Relaxed structures from a DFT study of Mg in place of Hf at the 180° domain wall on (010) in polar orthorhombic (Pca21) Hf0.5Zr0.5O2

They can include metastable forms and reference structures, such as a clean host or a free molecule. Learned potentials proposed many of the starting structures, and made any amorphous part.

The defect with the wall at one place (Hf35MgO144Zr36, charge -2), relaxed in r2SCAN+rVV10:
216
Lattice="5.0629 5.2509 0 -5.0629 5.2509 0 -0.0001 0.0004 45.5355" pbc="T T T"
O 1.253 3.767 0.007
O -1.255 4.123 0.039
O 3.807 4.123 0.039
O -3.867 6.317 0.015
O 1.196 6.317 0.015
O 1.253 9.018 0.007
Hf 0.008 2.562 1.192
Zr -2.484 5.356 1.212
Zr 2.579 5.357 1.212
Hf 0.008 7.812 1.191
O 1.737 1.961 2.24
O 1.737 7.212 2.24
O -0.79 6.067 2.276
O 4.273 6.067 2.276
O -0.842 3.465 2.805
O -3.377 4.56 2.849
O 1.686 4.56 2.849
O -0.842 8.716 2.805
Zr -2.571 2.804 3.874
Zr 2.492 2.804 3.874
Hf -0.041 5.144 3.892
Hf -0.041 10.395 3.892
O -1.281 1.473 4.901
O -3.828 6.481 4.899
O 1.235 6.481 4.899
O -1.281 6.724 4.901
O 1.237 3.861 5.249
O -1.277 4.091 5.249
O 3.785 4.091 5.249
O 1.237 9.113 5.249
Hf -0.027 2.508 6.253
Zr -2.557 5.442 6.26
Zr 2.506 5.442 6.26
Hf -0.027 7.759 6.253
O 1.778 1.981 7.245
O 1.778 7.232 7.245
O -0.743 0.77 7.271
O -0.743 6.021 7.271
O -0.747 3.398 7.923
O -3.289 4.605 7.949
O 1.773 4.606 7.949
O -0.747 8.649 7.923
Zr -2.561 2.817 8.947
Zr 2.502 2.817 8.947
Hf -0.031 5.134 8.954
Hf -0.031 10.385 8.954
O -1.277 1.467 9.945
O -3.825 6.488 9.945
O 1.238 6.488 9.945
O -1.277 6.718 9.945
O 1.226 3.858 10.296
O -1.29 4.098 10.294
O 3.773 4.098 10.294
O 1.226 9.109 10.296
Hf -0.046 2.521 11.315
Zr -2.575 5.431 11.332
Zr 2.487 5.431 11.332
Hf -0.046 7.772 11.315
O 1.688 1.941 12.343
O 1.688 7.192 12.343
O -0.84 6.086 12.384
O 4.223 6.086 12.384
O -0.803 3.443 12.921
O -0.803 8.694 12.921
O -3.341 4.587 12.956
O 1.722 4.588 12.956
Zr -2.502 2.739 13.997
Zr 2.561 2.739 13.997
Hf -0.007 5.19 14.015
Hf -0.007 10.441 14.014
O -1.252 1.511 15.148
O -1.252 6.763 15.147
O 1.17 3.697 15.187
O -1.347 4.212 15.219
O 3.717 4.212 15.218
O -3.806 6.394 15.175
O 1.257 6.394 15.176
O 1.169 8.947 15.186
Hf -0.107 2.69 16.451
Zr -2.691 5.175 16.488
Zr 2.374 5.175 16.487
Hf -0.107 7.941 16.451
O -1.8 3.332 17.454
O 0.728 4.41 17.501
O -1.801 8.583 17.453
O 0.726 9.662 17.5
O 0.889 1.728 17.93
O 0.89 6.979 17.93
O -1.642 6.015 17.986
O 3.42 6.014 17.988
Hf -0.003 0.114 19.141
Hf -0.002 5.367 19.138
Zr -2.534 7.715 19.121
Zr 2.53 7.713 19.121
O 1.208 3.771 20.097
O -1.309 4.056 20.088
O 3.752 4.055 20.09
O 1.208 9.019 20.093
O -1.255 1.409 20.431
O -3.801 6.419 20.422
O 1.261 6.418 20.424
O -1.254 6.661 20.427
Hf -0.02 2.763 21.509
Zr -2.552 5.073 21.516
Zr 2.506 5.07 21.522
Hf -0.017 8.006 21.51
O -1.833 3.275 22.431
O -1.828 8.526 22.431
O 0.688 9.761 22.447
O 0.688 4.51 22.464
O 0.753 1.856 23.108
O -1.768 5.923 23.139
O 3.293 5.923 23.146
O 0.752 7.106 23.118
Hf 0.037 0.138 24.197
Hf 0.024 5.391 24.227
Zr -2.492 7.693 24.208
Zr 2.568 7.696 24.209
O 1.265 3.816 25.112
O -1.264 4.011 25.118
O 3.819 4.009 25.103
O 1.263 9.07 25.088
O -1.203 1.371 25.517
O -3.754 6.451 25.49
O 1.308 6.465 25.521
O -1.211 6.631 25.509
Hf 0.049 2.752 26.563
Zr -2.548 5.047 26.587
Zr 2.569 5.062 26.555
Hf 0.032 8.056 26.563
O -1.825 8.501 27.44
O -1.788 3.255 27.467
O -4.33 4.51 27.465
O 0.699 4.538 27.463
O 0.783 1.9 28.182
O -1.746 5.885 28.23
O 3.17 5.897 28.223
O 0.71 7.158 28.229
Mg -0.029 0.163 29.137
Hf 0.091 5.397 29.206
Zr -2.476 7.648 29.212
Zr 2.618 7.662 29.222
O 1.343 3.859 30.145
O -1.156 3.974 30.156
O 1.396 9.022 30.239
O -1.169 9.192 30.157
O -1.201 1.368 30.604
O 1.33 6.435 30.583
O -3.696 6.527 30.647
O -1.168 6.575 30.58
Hf 0.089 2.747 31.485
Zr 2.662 5.043 31.462
Zr -2.495 5.053 31.47
Hf 0.075 8.029 31.47
O -1.741 3.282 32.541
O 0.787 4.487 32.545
O -1.75 8.522 32.531
O -4.313 4.5 32.565
O 0.722 7.138 33.243
O 0.705 1.897 33.277
O -1.809 5.878 33.27
O 3.266 5.876 33.275
Hf 0.029 0.138 34.199
Hf 0.032 5.38 34.161
Zr -2.501 7.676 34.174
Zr 2.565 7.675 34.164
O 1.31 3.81 35.233
O -1.204 3.998 35.23
O 1.31 9.06 35.231
O -1.209 9.246 35.231
O -1.256 1.38 35.623
O -3.799 6.427 35.629
O 1.258 6.421 35.612
O -1.255 6.633 35.616
Hf 0.034 2.754 36.534
Zr -2.494 5.057 36.537
Zr 2.559 5.06 36.537
Hf 0.034 7.999 36.532
O -1.771 3.284 37.591
O 0.749 4.473 37.62
O -1.771 8.534 37.591
O 0.75 9.723 37.617
O 0.696 1.872 38.278
O -1.821 5.891 38.301
O 3.239 5.889 38.302
O 0.701 7.12 38.273
Hf -0.01 0.122 39.234
Hf -0.011 5.374 39.238
Zr -2.545 7.687 39.226
Zr 2.519 7.686 39.227
O 1.263 3.787 40.303
O -1.252 4.021 40.3
O 3.811 4.021 40.3
O 1.263 9.036 40.303
O -1.296 1.412 40.644
O -3.842 6.391 40.64
O 1.221 6.392 40.639
O -1.296 6.664 40.643
Hf 0.004 2.732 41.601
Zr -2.528 5.078 41.62
Zr 2.536 5.077 41.62
Hf 0.004 7.984 41.601
O -1.665 3.359 42.727
O -1.664 8.61 42.727
O -4.197 4.364 42.782
O 0.866 4.364 42.782
O 0.731 1.789 43.243
O 0.732 7.04 43.243
O -1.796 5.935 43.287
O 3.266 5.935 43.288
Zr 2.392 2.537 44.262
Hf -0.089 5.312 44.295
Hf 4.975 5.312 44.295
Zr 2.392 7.787 44.262
O -1.319 1.574 45.515
O -1.319 6.825 45.514

The defect with the wall at one place (Hf35MgO144Zr36, charge -2), relaxed in r2SCAN+rVV10:
216
Lattice="5.0629 5.2509 0 -5.0629 5.2509 0 -0.0001 0.0004 45.5355" pbc="T T T"
O -3.764 6.289 0.018
O 1.299 6.289 0.019
Hf 0.061 2.558 1.251
Zr -2.42 5.328 1.286
Zr 2.644 5.328 1.287
Hf 0.061 7.809 1.252
O 1.76 1.923 2.25
O -0.766 0.835 2.297
O -0.769 6.087 2.298
O 1.76 7.174 2.251
O -0.927 3.518 2.736
O -0.926 8.769 2.736
O -3.458 4.493 2.793
O 1.604 4.491 2.792
Zr -2.575 2.788 3.923
Zr 2.489 2.786 3.922
Hf -0.044 5.133 3.939
Hf -0.042 10.386 3.943
O -1.254 1.48 4.891
O -3.798 6.448 4.889
O 1.263 6.447 4.888
O -1.254 6.728 4.896
O 1.209 3.842 5.229
O -1.306 4.081 5.227
O 3.756 4.08 5.224
O 1.209 9.093 5.233
Hf -0.029 2.494 6.309
Zr -2.551 5.431 6.322
Zr 2.506 5.428 6.315
Hf -0.026 7.738 6.308
O 1.784 1.975 7.23
O 4.33 5.989 7.246
O 1.788 7.227 7.23
O -0.732 5.99 7.263
O -0.795 3.394 7.919
O -3.336 4.579 7.948
O 1.724 4.579 7.94
O -0.795 8.644 7.91
Zr -2.614 2.805 9.009
Zr 2.446 2.809 9.008
Hf -0.069 5.109 9.027
Hf -0.082 10.362 8.997
O -1.309 1.43 9.887
O -3.865 6.491 9.904
O 1.218 6.489 9.917
O -1.311 6.684 9.911
O 1.165 3.869 10.308
O -1.353 4.035 10.321
O 3.708 4.049 10.29
O 1.158 9.13 10.316
Hf -0.077 2.445 11.362
Zr -2.615 5.438 11.354
Zr 2.502 5.454 11.386
Hf -0.096 7.748 11.362
O 1.778 1.999 12.24
O -0.746 5.964 12.263
O 4.283 5.992 12.265
O 1.741 7.246 12.267
O -0.756 3.343 13.028
O -3.216 4.604 13.023
O 1.699 4.616 13.028
O -0.83 8.602 12.981
Mg -0.016 10.337 13.937
Zr -2.664 2.838 14.02
Zr 2.43 2.853 14.011
Hf -0.137 5.104 14.005
O -1.389 6.643 14.945
O 1.123 1.309 14.957
O 1.11 6.526 14.956
O 3.621 6.731 15.04
O 1.123 3.925 15.378
O 3.651 3.975 15.446
O -1.375 4.066 15.383
O 1.156 9.132 15.403
Hf -0.121 2.472 16.27
Zr 2.449 5.448 16.269
Zr -2.708 5.458 16.261
Hf -0.135 7.755 16.284
O 1.704 1.978 17.331
O -0.835 6.014 17.345
O 1.694 7.218 17.342
O 4.266 6.002 17.366
O -0.768 3.363 18.043
O -3.313 4.625 18.074
O 1.762 4.622 18.069
O -0.751 8.604 18.076
Zr -2.611 2.825 18.964
Zr 2.455 2.825 18.973
Hf -0.078 5.121 18.96
Hf -0.076 10.363 18.998
O 1.163 1.254 20.031
O -1.356 1.441 20.032
O 1.158 6.503 20.031
O -1.356 6.691 20.033
O 1.209 3.868 20.416
O -1.304 4.08 20.411
O 3.753 4.074 20.428
O 1.21 9.12 20.423
Hf -0.081 2.502 21.332
Zr -2.606 5.441 21.337
Zr 2.448 5.444 21.337
Hf -0.08 7.747 21.334
O 1.723 1.967 22.39
O -0.797 6.029 22.42
O 4.265 6.029 22.418
O 1.723 7.217 22.391
O -0.748 3.382 23.072
O -3.287 4.612 23.101
O 1.773 4.61 23.1
O -0.744 8.63 23.077
Zr -2.566 2.815 24.026
Zr 2.498 2.814 24.025
Hf -0.037 5.128 24.038
Hf -0.037 10.38 24.034
O -1.311 1.466 25.103
O -3.859 6.479 25.1
O 1.204 6.479 25.1
O -1.311 6.715 25.104
O 1.248 3.837 25.442
O -1.268 4.11 25.439
O 3.795 4.111 25.439
O 1.249 9.088 25.443
Hf -0.052 2.518 26.401
Zr -2.584 5.424 26.42
Zr 2.48 5.424 26.42
Hf -0.053 7.77 26.401
O 1.612 1.889 27.529
O 1.612 7.141 27.529
O -0.919 6.14 27.585
O 4.144 6.14 27.584
O -0.782 3.464 28.041
O -0.782 8.715 28.041
O -3.317 4.565 28.087
O 1.746 4.565 28.086
Zr -2.44 2.713 29.061
Hf 0.04 5.19 29.095
Zr -2.44 7.964 29.061
Hf 0.04 10.441 29.096
O -1.302 1.483 30.343
O 1.272 3.675 30.314
O -1.302 6.734 30.344
O 1.272 8.926 30.314
O -1.243 4.183 30.351
O 3.82 4.183 30.351
O -3.857 6.376 30.376
O 1.206 6.376 30.376
Hf -0.056 2.688 31.527
Zr -2.627 5.143 31.548
Zr 2.436 5.143 31.548
Hf -0.056 7.938 31.528
O -1.785 3.288 32.576
O 0.742 4.433 32.612
O -1.785 8.539 32.576
O 0.742 9.684 32.612
O 0.793 1.784 33.141
O 0.793 7.035 33.141
O -1.734 5.94 33.185
O 3.329 5.94 33.185
Hf -0.008 0.105 34.228
Hf -0.008 5.356 34.228
Zr -2.541 7.696 34.21
Zr 2.522 7.696 34.21
O 1.232 3.776 35.237
O -1.283 4.02 35.235
O 3.779 4.02 35.235
O 1.232 9.027 35.237
O -1.286 1.388 35.585
O -3.834 6.409 35.585
O 1.229 6.409 35.585
O -1.286 6.639 35.585
Hf -0.021 2.741 36.589
Zr -2.555 5.058 36.596
Zr 2.508 5.058 36.596
Hf -0.021 7.992 36.589
O -1.826 3.268 37.581
O 0.695 4.479 37.607
O -1.826 8.519 37.581
O 0.695 9.73 37.608
O 0.699 1.852 38.259
O -1.821 5.895 38.285
O 3.242 5.895 38.285
O 0.699 7.103 38.259
Hf -0.017 0.115 39.29
Hf -0.017 5.366 39.29
Zr -2.55 7.683 39.283
Zr 2.513 7.683 39.283
O 1.228 3.782 40.281
O -1.286 4.013 40.281
O 3.777 4.013 40.281
O 1.229 9.033 40.281
O -1.274 1.392 40.631
O -3.821 6.401 40.63
O 1.242 6.401 40.63
O -1.274 6.643 40.632
Hf -0.002 2.728 41.652
Zr -2.536 5.069 41.669
Zr 2.527 5.069 41.669
Hf -0.002 7.979 41.652
O -1.734 3.309 42.68
O 0.793 4.413 42.721
O -1.734 8.56 42.68
O 0.794 9.664 42.722
O 0.757 1.806 43.256
O -1.768 5.913 43.292
O 3.295 5.913 43.291
O 0.757 7.057 43.257
Zr -2.608 7.762 44.333
Zr 2.455 7.762 44.333
Hf -0.04 0.059 44.351
Hf -0.04 5.31 44.351
O -1.217 1.553 45.521
O 1.205 3.739 45.484
O -1.303 4.106 45.514
O 3.759 4.106 45.513
O -1.217 6.803 45.521
O 1.206 8.99 45.485

The defect with the wall at one place (Hf35MgO144Zr36, charge -2), relaxed in r2SCAN+rVV10:
216
Lattice="5.0629 5.2509 0 -5.0629 5.2509 0 -0.0001 0.0004 45.5355" pbc="T T T"
O -1.27 4.113 0.011
O 3.793 4.113 0.01
O -3.819 6.315 0.016
O 1.244 6.315 0.016
Hf 0.035 2.564 1.211
Zr -2.452 5.351 1.238
Zr 2.611 5.351 1.238
Hf 0.036 7.815 1.211
O 1.757 1.958 2.238
O 1.757 7.209 2.238
O -0.771 0.824 2.278
O -0.771 6.075 2.278
O -0.859 3.488 2.779
O -3.393 4.544 2.828
O 1.67 4.544 2.828
O -0.859 8.739 2.779
Zr -2.561 2.803 3.892
Zr 2.502 2.803 3.892
Hf -0.031 5.147 3.91
Hf -0.031 10.398 3.91
O -1.258 1.481 4.895
O -3.805 6.475 4.893
O 1.258 6.475 4.893
O -1.258 6.732 4.895
O 1.238 3.861 5.238
O -1.277 4.093 5.237
O 3.785 4.093 5.237
O 1.238 9.112 5.238
Hf -0.015 2.509 6.273
Zr -2.544 5.443 6.281
Zr 2.519 5.443 6.281
Hf -0.015 7.759 6.273
O 1.791 1.984 7.239
O 1.791 7.235 7.239
O -0.731 0.768 7.266
O -0.731 6.019 7.266
O -0.753 3.405 7.913
O -3.296 4.599 7.94
O 1.767 4.599 7.94
O -0.754 8.656 7.913
Zr -2.56 2.815 8.969
Zr 2.503 2.815 8.969
Hf -0.03 5.137 8.973
Hf -0.03 10.387 8.973
O -1.263 1.472 9.939
O -3.811 6.484 9.938
O 1.253 6.484 9.94
O -1.262 6.723 9.938
O 1.216 3.859 10.289
O -1.3 4.098 10.286
O 3.763 4.099 10.286
O 1.216 9.109 10.288
Hf -0.043 2.522 11.339
Hf -0.044 7.774 11.339
Zr -2.573 5.431 11.357
Zr 2.491 5.43 11.357
O 1.701 1.948 12.335
O 1.698 7.196 12.338
O -0.827 6.077 12.373
O 4.235 6.078 12.374
O -0.823 3.45 12.917
O -3.364 4.577 12.948
O -0.826 8.7 12.916
O 1.7 4.578 12.952
Zr -2.521 2.748 14.023
Zr 2.538 2.75 14.025
Hf -0.021 5.191 14.035
Hf -0.024 10.439 14.036
O -1.216 1.544 15.121
O -3.768 6.379 15.137
O -1.218 6.793 15.121
O 1.128 3.693 15.202
O -1.387 4.234 15.219
O 3.671 4.235 15.219
O 1.29 6.378 15.151
O 1.129 8.94 15.194
Hf -0.132 2.685 16.492
Zr -2.711 5.199 16.522
Zr 2.344 5.191 16.534
Hf -0.124 7.928 16.491
O -1.792 3.382 17.474
O 0.735 4.383 17.535
O -1.785 8.633 17.473
O 0.738 9.635 17.513
O 0.983 1.682 17.871
O -1.547 6.079 17.928
O 3.511 6.082 17.933
O 0.979 6.936 17.89
Hf 0.018 0.119 19.14
Zr -2.508 7.721 19.135
Zr 2.552 7.725 19.141
Hf 0.003 5.373 19.175
O 1.222 3.767 20.094
O -1.313 4.072 20.094
O 3.774 4.068 20.078
O 1.218 9.02 20.074
O -1.229 1.411 20.428
O -3.778 6.423 20.396
O 1.284 6.434 20.433
O -1.232 6.678 20.416
Hf 0.016 2.749 21.527
Zr 2.536 5.075 21.522
Hf -0.002 8.048 21.532
Zr -2.594 5.062 21.56
O -1.796 3.274 22.439
O 0.695 4.527 22.437
O -1.834 8.516 22.411
O 0.718 9.75 22.442
O 0.803 1.88 23.11
O -1.734 5.904 23.169
O 3.198 5.919 23.16
O 0.725 7.141 23.167
Mg -0.04 0.165 24.105
Hf 0.077 5.394 24.169
Zr -2.486 7.652 24.173
Zr 2.607 7.665 24.182
O 1.327 3.852 25.106
O -1.172 3.98 25.118
O -1.183 9.198 25.12
O 1.382 9.017 25.201
O 1.317 6.432 25.537
O -1.182 6.579 25.534
O -1.216 1.371 25.561
O -3.714 6.521 25.595
Zr 2.649 5.043 26.427
Zr -2.51 5.054 26.435
Hf 0.063 8.029 26.435
Hf 0.076 2.744 26.45
O -1.753 3.28 27.5
O -4.325 4.501 27.524
O 0.775 4.488 27.503
O -1.764 8.52 27.49
O 0.701 1.896 28.234
O -1.814 5.878 28.229
O 3.261 5.876 28.234
O 0.717 7.138 28.202
Hf 0.029 5.38 29.126
Zr -2.503 7.674 29.14
Zr 2.562 7.674 29.13
Hf 0.026 0.138 29.165
O 1.305 3.812 30.188
O -1.209 3.995 30.186
O 3.849 3.992 30.187
O 1.305 9.063 30.187
O -1.255 1.375 30.584
O -3.798 6.431 30.589
O 1.259 6.425 30.571
O -1.254 6.627 30.577
Hf 0.031 2.756 31.497
Zr -2.497 5.054 31.5
Zr 2.556 5.057 31.5
Hf 0.032 8.001 31.495
O -1.79 3.272 32.536
O -1.791 8.522 32.535
O 0.729 4.485 32.564
O 0.729 9.736 32.561
O 0.695 1.88 33.244
O 0.699 7.128 33.239
O -1.823 5.882 33.268
O 3.238 5.88 33.269
Hf 0.006 0.13 34.202
Hf 0.006 5.382 34.205
Zr -2.527 7.678 34.192
Zr 2.538 7.677 34.194
O 1.274 3.808 35.23
O -1.242 3.998 35.227
O 3.821 3.997 35.227
O 1.274 9.058 35.229
O -1.271 1.378 35.614
O -3.818 6.426 35.612
O 1.245 6.427 35.612
O -1.271 6.63 35.613
Hf 0.009 2.752 36.555
Zr -2.524 5.057 36.559
Zr 2.539 5.057 36.559
Hf 0.009 8.004 36.555
O -1.803 3.276 37.581
O 0.717 4.483 37.608
O -1.803 8.527 37.581
O 0.717 9.734 37.608
O 0.69 1.871 38.272
O -1.831 5.89 38.298
O 3.232 5.89 38.298
O 0.69 7.122 38.272
Zr -2.548 7.686 39.25
Zr 2.515 7.686 39.25
Hf -0.014 0.125 39.258
Hf -0.015 5.376 39.258
O 1.249 3.792 40.288
O -1.266 4.016 40.287
O 3.797 4.016 40.287
O 1.249 9.043 40.288
O -1.286 1.403 40.638
O -3.833 6.404 40.636
O 1.23 6.404 40.636
O -1.286 6.654 40.638
Hf 0.002 2.736 41.618
Zr -2.53 5.076 41.636
Zr 2.532 5.076 41.636
Hf 0.002 7.987 41.617
O -1.708 3.332 42.694
O -4.242 4.4 42.742
O 0.82 4.4 42.742
O -1.708 8.583 42.694
O 0.735 1.811 43.254
O -1.792 5.919 43.293
O 3.271 5.919 43.293
O 0.735 7.062 43.254
Hf -0.064 0.068 44.318
Zr 2.424 2.528 44.292
Hf -0.064 5.319 44.318
Zr 2.424 7.779 44.292
O -1.271 1.565 45.513
O 1.239 3.768 45.514
O -1.271 6.816 45.513
O 1.239 9.019 45.514

The defect with the wall at one place (Hf35MgO144Zr36, charge -2), relaxed in r2SCAN+rVV10:
216
Lattice="5.0629 5.2509 0 -5.0629 5.2509 0 -0.0001 0.0004 45.5355" pbc="T T T"
O -1.271 4.109 0.009
O 3.792 4.109 0.009
O -3.818 6.313 0.014
O 1.245 6.313 0.014
Hf 0.044 2.555 1.212
Zr -2.448 5.348 1.237
Zr 2.615 5.348 1.237
Hf 0.044 7.806 1.212
O 1.77 1.952 2.237
O 1.77 7.203 2.237
O -0.756 0.809 2.275
O -0.756 6.06 2.275
O -0.837 3.474 2.784
O -3.37 4.535 2.832
O 1.692 4.535 2.832
O -0.837 8.725 2.784
Zr -2.539 2.792 3.894
Zr 2.524 2.792 3.894
Hf -0.011 5.135 3.911
Hf -0.011 10.386 3.911
O -1.232 1.466 4.892
O -3.779 6.464 4.889
O 1.284 6.464 4.889
O -1.232 6.717 4.892
O 1.264 3.852 5.24
O -1.251 4.075 5.239
O 3.812 4.075 5.239
O 1.264 9.103 5.24
Hf 0.019 2.49 6.271
Zr -2.512 5.433 6.279
Zr 2.551 5.433 6.279
Hf 0.019 7.741 6.271
O 1.838 1.976 7.23
O 1.838 7.227 7.23
O -0.683 0.742 7.256
O -0.683 5.993 7.256
O -0.705 3.384 7.919
O -3.246 4.586 7.945
O 1.817 4.586 7.945
O -0.704 8.634 7.919
Zr -2.518 2.803 8.969
Zr 2.544 2.803 8.969
Hf 0.011 5.112 8.973
Hf 0.011 10.363 8.973
O -1.22 1.437 9.917
O -3.766 6.48 9.915
O 1.297 6.48 9.915
O -1.219 6.688 9.917
O 1.265 3.862 10.298
O -1.251 4.056 10.296
O 3.812 4.056 10.296
O 1.265 9.113 10.298
Hf 0.022 2.479 11.326
Zr -2.509 5.431 11.337
Zr 2.554 5.432 11.337
Hf 0.022 7.731 11.326
O -0.675 0.736 12.295
O 1.845 1.972 12.268
O -0.676 5.987 12.295
O 1.845 7.223 12.268
O -0.697 3.38 12.958
O -3.239 4.58 12.986
O 1.823 4.578 12.984
O -0.696 8.63 12.958
Zr -2.508 2.79 14.029
Zr 2.556 2.792 14.027
Hf 0.022 5.111 14.028
Hf 0.022 10.365 14.032
O -1.198 1.45 14.973
O -3.746 6.46 14.973
O 1.317 6.456 14.971
O -1.199 6.696 14.975
O 1.263 3.836 15.326
O -1.252 4.069 15.327
O 3.808 4.07 15.322
O 1.263 9.087 15.327
Hf 0.016 2.499 16.401
Zr -2.507 5.41 16.414
Zr 2.547 5.402 16.418
Hf 0.02 7.74 16.399
O -0.752 0.791 17.396
O 1.773 1.92 17.368
O -0.748 6.034 17.407
O 1.78 7.175 17.364
O -0.769 8.684 17.947
O -0.769 3.427 17.969
O -3.306 4.521 17.982
O 1.747 4.532 17.987
Zr -2.473 2.739 19.083
Zr 2.592 2.731 19.087
Hf 0.036 5.154 19.115
Hf 0.049 10.409 19.067
O -1.088 1.557 20.122
O -3.627 6.311 20.095
O 1.441 6.326 20.117
O -1.068 6.826 20.109
O 1.179 3.659 20.276
O -1.344 4.213 20.317
O 3.742 4.227 20.265
O 1.186 8.928 20.291
Hf -0.098 2.643 21.582
Zr -2.718 5.207 21.628
Zr 2.48 5.25 21.59
Hf -0.092 7.923 21.588
O -1.589 8.8 22.604
O 1.247 1.607 22.71
O -1.466 3.638 22.741
O 1.023 4.261 22.695
O -4.052 4.204 22.754
O -1.327 6.268 22.809
O 3.736 6.315 22.796
O 1.179 6.816 22.794
Mg -0.041 0.102 24.075
Hf -0.036 5.299 24.065
Zr -2.562 7.789 24.073
Zr 2.512 7.784 24.072
O 1.247 3.752 25.196
O -1.254 4.132 25.235
O 3.813 4.1 25.17
O 1.336 8.922 25.307
O 1.147 1.191 25.431
O 1.132 6.363 25.389
O -1.364 6.699 25.406
O -1.433 1.503 25.498
Zr -2.659 5.131 26.446
Zr 2.51 5.104 26.428
Hf -0.076 8.013 26.438
Hf -0.059 2.738 26.461
O 0.722 4.482 27.538
O -1.832 8.567 27.507
O -1.796 3.342 27.562
O 0.667 9.746 27.554
O 0.679 7.124 28.148
O 0.68 1.872 28.176
O -1.849 5.94 28.184
O 3.22 5.927 28.197
Hf -0.057 5.388 29.118
Zr -2.585 7.713 29.134
Zr 2.475 7.709 29.125
Hf -0.059 0.151 29.162
O 1.218 3.818 30.198
O -1.293 4.036 30.207
O 3.762 4.028 30.195
O 1.218 9.072 30.197
O -1.344 1.409 30.574
O -3.887 6.445 30.575
O 1.165 6.433 30.56
O -1.346 6.664 30.565
Hf -0.053 2.774 31.505
Zr -2.583 5.083 31.506
Zr 2.471 5.083 31.504
Hf -0.052 8.017 31.5
O -1.862 3.296 32.545
O -1.862 8.546 32.54
O 0.661 4.501 32.572
O 0.658 9.752 32.566
O 0.635 1.895 33.242
O 0.639 7.143 33.237
O -1.881 5.904 33.266
O 3.178 5.901 33.267
Hf -0.056 0.147 34.206
Hf -0.055 5.4 34.21
Zr -2.587 7.697 34.196
Zr 2.477 7.695 34.198
O 1.218 3.824 35.234
O -1.298 4.014 35.232
O 3.764 4.014 35.231
O 1.218 9.074 35.232
O -1.328 1.396 35.616
O -3.874 6.441 35.614
O 1.188 6.442 35.614
O -1.328 6.647 35.615
Hf -0.043 2.765 36.559
Zr -2.577 5.074 36.563
Zr 2.487 5.073 36.564
Hf -0.043 8.017 36.559
O -1.85 3.29 37.583
O 0.671 4.495 37.61
O -1.85 8.542 37.584
O 0.671 9.746 37.61
O 0.651 1.884 38.274
O -1.87 5.901 38.3
O 3.193 5.901 38.3
O 0.65 7.135 38.274
Hf -0.05 0.137 39.262
Hf -0.05 5.388 39.262
Zr -2.582 7.696 39.253
Zr 2.481 7.696 39.253
O 1.219 3.802 40.29
O -1.296 4.025 40.289
O 3.767 4.025 40.289
O 1.219 9.053 40.289
O -1.314 1.413 40.64
O -3.86 6.412 40.637
O 1.203 6.412 40.637
O -1.314 6.664 40.64
Hf -0.02 2.743 41.621
Zr -2.555 5.086 41.638
Zr 2.508 5.086 41.638
Hf -0.02 7.994 41.621
O -1.727 3.34 42.695
O 0.803 4.406 42.743
O -1.727 8.591 42.695
O 0.803 9.657 42.743
O 0.726 1.819 43.255
O -1.8 5.925 43.293
O 3.263 5.925 43.293
O 0.726 7.07 43.255
Zr 2.42 2.529 44.296
Hf -0.073 5.323 44.32
Hf 4.99 5.323 44.32
Zr 2.42 7.78 44.296
O -1.271 1.564 45.516
O 1.238 3.768 45.518
O -1.271 6.814 45.516
O 1.238 9.019 45.518
